Relaxed structures from a DFT study of interstitial C in SiGe (F-43m); an ordered alloy

They can include metastable forms, forms that only their symmetry keeps from distorting, and reference structures, such as a clean host or a free molecule. Many lattices were held, and may come from another functional. Learned potentials proposed many of the starting structures, and made any amorphous part.

A supercell with the defect (1 C, 108 Ge and 108 Si atoms, charge -1, net moment 1 μB), relaxed in HSE06:
217
Lattice="-0.0001 0 -16.6403 16.6402 0 0.0001 0 -16.6402 0" pbc="T T T"
Ge 2.777 -8.317 -16.637
Ge 0.012 -5.548 -16.628
Ge 5.539 -5.546 -16.637
Ge 11.093 -5.547 -16.638
Ge 2.775 -2.771 -16.638
Ge 8.301 -2.775 -16.637
Ge 13.883 -2.775 -16.628
Ge 11.083 0.001 -16.637
Si 1.391 -15.253 -15.25
Si 6.923 -15.253 -15.251
Si 12.475 -15.246 -15.284
Si 4.157 -12.483 -15.25
Si 9.694 -12.476 -15.265
Si 15.266 -12.475 -15.26
Si 1.39 -9.708 -15.254
Si 6.924 -9.702 -15.258
Si 12.48 -9.705 -15.256
Si 9.704 -6.932 -15.253
Si 15.256 -6.933 -15.253
Si 12.486 -4.161 -15.254
Si 9.707 -1.388 -15.267
Si 4.151 -6.91 -15.23
Si 1.392 -4.151 -15.238
Si 6.917 -4.159 -15.244
Si 4.157 -1.383 -15.244
Si 15.266 -1.383 -15.242
Ge 8.344 -16.634 -13.892
Ge -0.001 -13.867 -13.865
Ge 5.534 -13.871 -13.851
Ge 11.1 -13.856 -13.895
Ge 2.764 -11.103 -13.857
Ge 8.31 -11.088 -13.873
Ge 13.879 -11.084 -13.876
Ge 0.013 -8.307 -13.869
Ge 5.539 -8.318 -13.867
Ge 11.093 -8.318 -13.868
Ge 8.312 -5.547 -13.868
Ge 13.874 -5.545 -13.865
Ge 11.087 -2.779 -13.88
Ge 13.831 0 -13.902
Ge 2.773 -16.635 -13.849
Ge 2.789 -5.492 -13.813
Ge 0.019 -2.761 -13.839
Ge 5.546 -2.762 -13.848
Si 4.171 -15.273 -12.454
Si 9.727 -15.245 -12.504
Si 15.187 -15.24 -12.531
Si 1.392 -12.499 -12.459
Si 6.936 -12.481 -12.481
Si 12.469 -12.463 -12.5
Si 4.158 -9.71 -12.478
Si 9.695 -9.697 -12.485
Si 15.264 -9.698 -12.486
Si 1.393 -6.917 -12.472
Si 6.918 -6.924 -12.48
Si 12.485 -6.933 -12.482
Si 9.71 -4.167 -12.487
Si 15.258 -4.155 -12.475
Si 6.983 -1.386 -12.513
Si 12.467 -1.389 -12.493
Si 4.148 -4.062 -12.383
Si 1.399 -1.367 -12.437
Ge 16.53 -0.005 -11.165
Ge 2.772 -13.901 -11.058
Ge 8.361 -13.85 -11.114
Ge 13.835 -13.852 -11.109
Ge 5.536 -11.11 -11.09
Ge 11.098 -11.069 -11.105
Ge 16.636 -11.09 -11.094
Ge 2.775 -8.317 -11.091
Ge 8.301 -8.317 -11.096
Ge 13.884 -8.306 -11.096
Ge 11.087 -5.559 -11.099
Ge 0.02 -5.518 -11.081
Ge 5.546 -5.527 -11.083
Ge 8.338 -2.781 -11.101
Ge 13.841 -2.783 -11.104
Ge 5.636 0.001 -11.132
Ge 11.089 0 -11.103
Ge 2.826 -2.594 -10.917
Si 1.126 -15.142 -9.814
Si 6.986 -15.227 -9.738
Si 12.465 -15.247 -9.714
Si 4.171 -12.504 -9.687
Si 9.724 -12.46 -9.715
Si 15.167 -12.411 -9.727
Si 1.391 -9.711 -9.706
Si 6.924 -9.71 -9.707
Si 12.467 -9.672 -9.714
Si 4.157 -6.923 -9.704
Si 9.706 -6.946 -9.709
Si 15.267 -6.921 -9.703
Si 6.982 -4.192 -9.707
Si 12.467 -4.173 -9.709
Si 1.4 -4.115 -9.687
Si 9.709 -1.387 -9.708
Si 15.209 -1.391 -9.712
Si 4.372 -1.212 -9.533
C 3.885 -16.632 -8.331
Ge 11.089 -13.858 -8.32
Ge 5.653 -13.817 -8.33
Ge 16.506 -13.782 -8.339
Ge 2.771 -11.113 -8.323
Ge 8.347 -11.067 -8.326
Ge 13.821 -11.048 -8.316
Ge 0.007 -8.321 -8.32
Ge 5.538 -8.321 -8.32
Ge 11.082 -8.314 -8.32
Ge 8.343 -5.57 -8.313
Ge 13.831 -5.582 -8.32
Ge 2.772 -5.53 -8.316
Ge 5.632 -2.814 -8.318
Ge 11.089 -2.782 -8.321
Ge 16.529 -2.846 -8.326
Ge 8.325 0 -8.32
Ge 13.836 0.001 -8.32
Ge 2.029 -16.448 -8.126
Si 4.425 -15.437 -7.119
Si 1.396 -12.54 -6.967
Si 4.17 -4.138 -6.951
Si 9.709 -15.253 -6.932
Si 15.216 -15.25 -6.932
Si 12.466 -12.467 -6.931
Si 6.989 -12.44 -6.93
Si 4.158 -9.719 -6.936
Si 9.71 -9.69 -6.931
Si 15.269 -9.72 -6.935
Si 12.473 -6.962 -6.927
Si 1.389 -6.93 -6.933
Si 6.924 -6.931 -6.933
Si 9.725 -4.181 -6.926
Si 15.185 -4.211 -6.919
Si 6.981 -1.416 -6.908
Si 12.465 -1.393 -6.927
Si 1.129 -1.5 -6.822
Ge 2.829 -14.07 -5.754
Ge 0.026 -11.129 -5.564
Ge 5.543 -11.114 -5.551
Ge 2.771 -2.742 -5.578
Ge 8.339 -13.858 -5.539
Ge 13.844 -13.861 -5.54
Ge 11.088 -11.08 -5.54
Ge 2.774 -8.325 -5.549
Ge 8.301 -8.324 -5.544
Ge 13.887 -8.332 -5.544
Ge 11.098 -5.573 -5.536
Ge 5.534 -5.532 -5.549
Ge 16.638 -5.545 -5.546
Ge 8.357 -2.79 -5.532
Ge 13.834 -2.789 -5.532
Ge 5.647 -0.012 -5.495
Ge 11.089 0 -5.538
Ge 16.51 -0.019 -5.468
Si 4.137 -12.576 -4.26
Si 1.398 -15.288 -4.226
Si 9.71 -12.471 -4.151
Si 15.261 -12.489 -4.168
Si 1.393 -9.727 -4.171
Si 6.916 -9.716 -4.16
Si 12.488 -9.707 -4.159
Si 4.156 -6.931 -4.162
Si 9.695 -6.944 -4.156
Si 15.265 -6.939 -4.155
Si 6.936 -4.16 -4.161
Si 1.392 -4.141 -4.177
Si 4.169 -1.37 -4.181
Si 12.467 -15.251 -4.147
Si 6.986 -15.249 -4.122
Si 12.467 -4.179 -4.143
Si 9.723 -1.394 -4.141
Si 15.168 -1.406 -4.094
Ge 0.028 -13.886 -2.811
Ge 5.542 -13.87 -2.796
Ge 11.088 -13.86 -2.76
Ge 2.792 -11.144 -2.824
Ge 8.31 -11.092 -2.772
Ge 13.878 -11.098 -2.778
Ge 0.013 -8.335 -2.776
Ge 5.538 -8.323 -2.773
Ge 11.094 -8.323 -2.774
Ge 8.31 -5.553 -2.768
Ge 13.877 -5.555 -2.765
Ge 2.764 -5.539 -2.78
Ge 5.535 -2.771 -2.789
Ge 16.635 -2.774 -2.771
Ge 2.769 -0.003 -2.793
Ge 13.823 -16.637 -2.729
Ge 11.096 -2.784 -2.75
Ge 8.345 -0.005 -2.748
Si 4.157 -15.256 -1.401
Si 9.71 -15.251 -1.37
Si 15.271 -15.255 -1.402
Si 1.394 -12.491 -1.408
Si 6.915 -12.48 -1.396
Si 12.488 -12.479 -1.387
Si 4.15 -9.725 -1.405
Si 9.705 -9.708 -1.388
Si 15.257 -9.709 -1.389
Si 1.389 -6.935 -1.387
Si 6.924 -6.937 -1.383
Si 12.48 -6.935 -1.385
Si 4.157 -4.159 -1.389
Si 9.694 -4.164 -1.377
Si 15.264 -4.165 -1.379
Si 1.389 -1.386 -1.391
Si 6.925 -1.387 -1.39
Si 12.467 -1.393 -1.355
Ge 2.775 -13.87 -0.006
Ge 8.3 -13.864 -0.004
Ge 13.888 -13.864 -0.014
Ge 0.014 -11.097 -0.016
Ge 5.538 -11.093 -0.002
Ge 11.094 -11.093 -0.004
Ge 8.318 -8.32 -0.001
Ge 13.869 -8.321 -0.001
Ge 0.007 0 0
Ge 5.537 0.001 -0.002
